Relaxed structures: Pm-3m SrHg(110) on Pm-3n Mo3Si(110)

3 cells of SrHg(110) on 2 of Mo3Si(110), with [1-11] along [1-10]; the film is strained by +1.0% and +1.0% in the plane and −0.4% along its normal. The learned potential PET-MAD placed the film on the substrate, for up to three pairs of terminations. DFT then relaxed up to 6 Å on each side of the interface, with the rest of the substrate held and the rest of the film rigid, and the same atoms of each slab alone.

The interface (15 Hg, 48 Mo, 16 Si and 15 Sr atoms), relaxed in r2SCAN+rVV10:
94
Lattice="0 6.9077 0 -9.7689 0 0 0 0 40.32" pbc="T T F"
Si -7.322 3.529 7.193
Si -2.437 3.529 7.193
Si -9.762 6.836 7.189
Si -4.877 6.836 7.189
Mo -9.764 4.215 7.77
Mo -4.88 4.215 7.77
Mo -7.321 6.153 7.775
Mo -2.437 6.153 7.775
Mo -8.545 1.73 8.716
Mo -6.103 1.728 8.715
Mo -3.66 1.73 8.716
Mo -1.219 1.728 8.715
Mo -7.325 4.405 9.57
Mo -2.44 4.405 9.57
Mo -9.767 5.958 9.565
Mo -4.883 5.958 9.565
Si -7.324 0.011 10.395
Si -2.439 0.011 10.395
Si -9.767 3.447 10.395
Si -4.882 3.447 10.395
Mo -9.768 0.866 11.255
Mo -4.883 0.866 11.255
Mo -7.325 2.589 11.256
Mo -2.44 2.589 11.256
Mo -8.548 5.181 12.125
Mo -6.106 5.181 12.125
Mo -3.663 5.181 12.125
Mo -1.221 5.181 12.125
Mo -7.327 0.864 12.989
Mo -2.442 0.864 12.989
Mo -4.884 2.59 12.989
Mo 0 2.59 12.989
Si -4.884 0 13.852
Si 0 0 13.852
Si -7.327 3.454 13.852
Si -2.442 3.454 13.852
Mo -9.767 4.336 14.718
Mo -4.887 4.32 14.709
Mo -7.324 6.042 14.708
Mo -2.443 6.026 14.718
Mo -8.551 1.733 15.572
Mo -6.105 1.727 15.566
Mo -3.66 1.721 15.572
Mo -1.221 1.727 15.574
Mo -7.336 4.299 16.425
Mo -4.874 6.063 16.425
Mo -2.421 4.256 16.478
Mo -0.02 6.106 16.477
Si -7.364 0.027 17.248
Si -4.846 3.426 17.248
Si -2.428 0.006 17.259
Si -0.014 3.449 17.259
Mo -4.888 0.901 18.204
Mo -7.322 2.553 18.203
Mo -0.007 0.95 18.316
Mo -2.434 2.505 18.317
Mo -6.105 5.181 18.785
Mo -8.534 5.21 18.909
Mo -3.676 5.154 18.908
Mo -1.221 5.182 18.927
Mo -2.701 0.526 19.821
Mo -7.156 0.78 19.789
Mo -5.055 2.675 19.791
Mo -9.507 2.93 19.819
Sr -9.545 0.348 21.967
Sr -2.655 3.138 21.959
Sr -6.096 5.197 22.049
Hg -6.113 1.736 22.265
Hg -9.249 4.018 22.324
Hg -2.949 6.378 22.339
Hg -4.469 4.063 24.816
Hg -7.711 6.37 24.814
Sr -4.468 0.639 24.93
Sr -7.724 2.882 24.932
Hg -1.212 1.754 24.955
Sr -1.208 5.207 24.994
Sr -9.351 0.606 27.66
Hg -6.094 1.757 27.66
Sr -2.838 2.908 27.66
Hg -9.351 4.059 27.66
Sr -6.094 5.211 27.66
Hg -2.838 6.362 27.66
Sr -4.463 0.605 30.4
Sr -7.72 2.907 30.4
Sr -1.207 5.21 30.4
Hg -1.211 1.757 30.485
Hg -4.467 4.06 30.485
Hg -7.724 6.362 30.485
Hg -6.098 1.754 33.073
Hg -9.354 4.056 33.073
Hg -2.841 6.359 33.073
Sr -9.351 0.606 33.233
Sr -2.838 2.908 33.233
Sr -6.095 5.211 33.233

The strained slab of Pm-3m SrHg(110) alone (15 Hg and 15 Sr atoms), relaxed in r2SCAN+rVV10:
30
Lattice="0 6.9077 0 -9.7689 0 0 0 0 25.6" pbc="T T F"
Sr -9.349 0.616 7.239
Sr -2.837 2.919 7.239
Sr -6.093 5.221 7.239
Hg -6.093 1.767 7.456
Hg -9.35 4.07 7.456
Hg -2.837 6.372 7.456
Hg -1.209 1.767 9.995
Hg -4.465 4.07 9.995
Hg -7.722 6.372 9.995
Sr -4.465 0.615 10.087
Sr -7.721 2.918 10.087
Sr -1.208 5.22 10.087
Sr -9.351 0.615 12.799
Hg -6.094 1.766 12.799
Sr -2.838 2.918 12.799
Hg -9.351 4.069 12.799
Sr -6.094 5.22 12.799
Hg -2.838 6.371 12.799
Sr -4.463 0.614 15.539
Sr -7.72 2.917 15.539
Sr -1.207 5.22 15.539
Hg -1.211 1.766 15.623
Hg -4.467 4.069 15.623
Hg -7.723 6.372 15.623
Hg -6.097 1.763 18.212
Hg -9.354 4.066 18.212
Hg -2.841 6.369 18.212
Sr -9.351 0.615 18.371
Sr -2.838 2.918 18.371
Sr -6.094 5.22 18.371

The interface (15 Hg, 48 Mo, 16 Si and 15 Sr atoms), relaxed in r2SCAN+rVV10:
94
Lattice="0 6.9077 0 -9.7689 0 0 0 0 40.32" pbc="T T F"
Si -9.762 6.823 6.952
Si -4.877 6.823 6.952
Mo -9.763 4.251 7.713
Mo -4.878 4.251 7.713
Mo -7.322 6.243 7.651
Mo -2.437 6.243 7.651
Mo -8.566 1.678 8.583
Mo -6.082 1.677 8.58
Mo -3.682 1.678 8.583
Mo -1.197 1.677 8.58
Mo -7.326 4.346 9.222
Mo -2.442 4.346 9.222
Mo -4.885 5.957 9.376
Mo 0 5.957 9.376
Si -4.884 3.431 10.222
Si 0 3.431 10.222
Si -7.326 6.879 10.231
Si -2.441 6.879 10.231
Mo -7.326 2.606 11.044
Mo -2.442 2.606 11.044
Mo -4.884 0.858 11.084
Mo 0 0.858 11.084
Mo -8.546 5.163 11.929
Mo -6.111 5.164 11.93
Mo -3.661 5.163 11.929
Mo -1.227 5.164 11.93
Mo -7.327 0.864 12.784
Mo -2.442 0.864 12.784
Mo -4.884 2.59 12.784
Mo 0 2.59 12.784
Si -4.884 0 13.648
Si 0 0 13.648
Si -7.327 3.454 13.648
Si -2.442 3.454 13.648
Mo -4.884 4.317 14.511
Mo 0 4.317 14.511
Mo -7.327 6.044 14.511
Mo -2.442 6.044 14.511
Mo -8.553 1.719 15.374
Mo -6.105 1.716 15.373
Mo -3.672 1.717 15.367
Mo -1.218 1.717 15.367
Mo -7.335 4.301 16.217
Mo -2.441 4.296 16.21
Mo -4.893 6.066 16.242
Mo -0.006 6.058 16.243
Si -2.446 0.009 17.073
Si -4.889 3.391 17.09
Si -0.007 3.438 17.093
Si -7.333 6.899 17.085
Mo -7.325 2.506 17.915
Mo -2.445 2.502 17.945
Mo -4.887 0.862 18.101
Mo -0.01 0.879 18.054
Mo -3.659 5.147 18.657
Mo -8.554 5.162 18.741
Mo -6.115 5.155 18.724
Mo -1.246 5.179 18.749
Mo -7.3 0.757 19.594
Mo -2.556 0.788 19.639
Mo -9.765 2.729 19.64
Mo -4.879 2.779 19.707
Si -7.347 3.36 20.307
Si -2.424 3.426 20.303
Hg -0.112 0.124 21.042
Hg -7.205 5.608 21.704
Sr -3.934 5.818 21.95
Hg -3.62 2.281 22.357
Sr -0.234 4.009 22.445
Sr -6.827 1.662 22.717
Sr -1.78 1.3 24.946
Hg -4.97 0.272 25.142
Sr -8.219 6.01 25.078
Sr -4.975 3.735 25.161
Hg -1.832 4.819 25.195
Hg -8.416 2.621 25.279
Hg -0.166 0.278 27.846
Sr -6.679 1.43 27.846
Hg -3.423 2.581 27.846
Sr -0.166 3.732 27.846
Hg -6.679 4.883 27.846
Sr -3.423 6.035 27.846
Sr -1.792 1.429 30.586
Sr -5.048 3.732 30.586
Sr -8.304 6.034 30.586
Hg -5.052 0.279 30.67
Hg -8.308 2.581 30.67
Hg -1.796 4.884 30.67
Hg -0.17 0.275 33.259
Hg -3.426 2.578 33.259
Hg -6.682 4.88 33.259
Sr -6.679 1.43 33.418
Sr -0.167 3.732 33.418
Sr -3.423 6.035 33.418

The interface (15 Hg, 48 Mo, 16 Si and 15 Sr atoms), relaxed in r2SCAN+rVV10:
94
Lattice="0 6.9077 0 -9.7689 0 0 0 0 40.32" pbc="T T F"
Mo -9.736 4.108 7.252
Mo -4.852 4.108 7.252
Mo -7.301 6.247 7.255
Mo -2.416 6.247 7.255
Mo -8.551 1.72 8.112
Mo -6.106 1.735 8.113
Mo -3.667 1.72 8.112
Mo -1.222 1.735 8.113
Mo -7.326 4.37 8.702
Mo -2.442 4.37 8.702
Mo -4.885 5.992 8.701
Mo -0.001 5.992 8.701
Si -7.325 0.001 9.721
Si -2.441 0.001 9.721
Si -9.767 3.455 9.722
Si -4.882 3.455 9.722
Mo -4.884 0.836 10.531
Mo 0 0.836 10.531
Mo -7.325 2.617 10.531
Mo -2.441 2.617 10.531
Mo -8.549 5.18 11.377
Mo -6.107 5.18 11.378
Mo -3.665 5.18 11.377
Mo -1.222 5.18 11.378
Mo -7.327 0.864 12.244
Mo -2.442 0.864 12.244
Mo -4.884 2.59 12.244
Mo 0 2.59 12.244
Si -4.884 0 13.108
Si 0 0 13.108
Si -7.327 3.454 13.108
Si -2.442 3.454 13.108
Mo -4.884 4.317 13.971
Mo 0 4.317 13.971
Mo -7.327 6.044 13.971
Mo -2.442 6.044 13.971
Mo -8.549 1.721 14.827
Mo -6.106 1.727 14.823
Mo -3.663 1.733 14.827
Mo -1.222 1.727 14.828
Mo -7.329 4.298 15.683
Mo -2.439 4.306 15.683
Mo -4.883 6.063 15.682
Mo -0.004 6.055 15.684
Si -7.329 0.001 16.567
Si -2.448 0.012 16.575
Si -9.763 3.442 16.575
Si -4.883 3.454 16.566
Mo -0.008 0.92 17.413
Mo -4.884 0.95 17.403
Mo -7.328 2.502 17.405
Mo -2.433 2.533 17.411
Mo -8.545 5.166 18.22
Mo -6.106 5.181 18.205
Mo -3.667 5.195 18.219
Mo -1.221 5.181 18.241
Mo -7.358 0.701 19.188
Mo -2.463 0.814 19.19
Mo -9.749 2.643 19.19
Mo -4.853 2.752 19.182
Si -4.905 0.087 19.773
Si -7.304 3.364 19.775
Si -2.408 3.464 19.778
Si -0.038 6.898 19.782
Hg -6.096 5.181 21.591
Sr -9.371 4.388 21.872
Sr -2.822 5.97 21.866
Hg -9.275 0.973 22.091
Hg -2.86 2.471 22.097
Sr -6.076 1.734 22.228
Sr -4.453 4.028 24.744
Sr -7.697 6.314 24.735
Hg -4.368 0.553 24.84
Sr -1.194 1.714 24.772
Hg -7.797 2.881 24.837
Hg -1.197 5.171 24.851
Hg -9.334 0.567 27.501
Sr -6.078 1.719 27.501
Hg -2.821 2.87 27.501
Sr -9.334 4.021 27.501
Hg -6.078 5.172 27.501
Sr -2.821 6.324 27.501
Sr -1.19 1.718 30.241
Sr -4.447 4.021 30.241
Sr -7.703 6.323 30.241
Hg -4.451 0.568 30.326
Hg -7.707 2.87 30.326
Hg -1.194 5.173 30.326
Hg -9.337 0.564 32.914
Hg -2.825 2.867 32.914
Hg -6.081 5.17 32.914
Sr -6.078 1.719 33.074
Sr -9.334 4.021 33.074
Sr -2.821 6.324 33.074

The slab of Pm-3n Mo3Si(110) alone (48 Mo and 16 Si atoms), relaxed in r2SCAN+rVV10:
64
Lattice="0 6.9077 0 -9.7689 0 0 0 0 25.6" pbc="T T F"
Mo -9.736 4.108 6.545
Mo -4.852 4.108 6.545
Mo -7.301 6.247 6.548
Mo -2.416 6.247 6.548
Mo -8.551 1.72 7.404
Mo -6.106 1.735 7.406
Mo -3.667 1.72 7.404
Mo -1.222 1.735 7.406
Mo -7.326 4.37 7.995
Mo -2.442 4.37 7.995
Mo -4.885 5.992 7.994
Mo -0.001 5.992 7.994
Si -7.325 0.001 9.014
Si -2.441 0.001 9.014
Si -9.767 3.455 9.015
Si -4.882 3.455 9.015
Mo -4.884 0.836 9.823
Mo 0 0.836 9.823
Mo -7.325 2.617 9.823
Mo -2.441 2.617 9.823
Mo -8.549 5.18 10.67
Mo -6.107 5.18 10.671
Mo -3.665 5.18 10.67
Mo -1.222 5.18 10.671
Mo -7.327 0.864 11.537
Mo -2.442 0.864 11.537
Mo -4.884 2.59 11.537
Mo 0 2.59 11.537
Si -4.884 0 12.401
Si 0 0 12.401
Si -7.327 3.454 12.401
Si -2.442 3.454 12.401
Mo -4.884 4.317 13.264
Mo 0 4.317 13.264
Mo -7.327 6.044 13.264
Mo -2.442 6.044 13.264
Mo -8.548 1.727 14.112
Mo -6.106 1.727 14.112
Mo -3.664 1.727 14.112
Mo -1.222 1.727 14.112
Mo -7.327 4.307 14.973
Mo -2.443 4.307 14.973
Mo -4.885 6.055 14.973
Mo -0.001 6.055 14.973
Si -4.885 3.456 15.858
Si 0 3.456 15.858
Si -7.327 6.906 15.858
Si -2.442 6.906 15.858
Mo -4.885 0.961 16.694
Mo 0 0.961 16.694
Mo -7.327 2.493 16.694
Mo -2.442 2.493 16.694
Mo -8.549 5.181 17.54
Mo -6.106 5.181 17.54
Mo -3.664 5.181 17.54
Mo -1.222 5.181 17.54
Mo -7.328 0.778 18.51
Mo -2.443 0.778 18.51
Mo -4.886 2.676 18.51
Mo -0.001 2.676 18.51
Si -4.885 0.084 19.057
Si -0.001 0.084 19.057
Si -7.328 3.37 19.057
Si -2.443 3.37 19.057
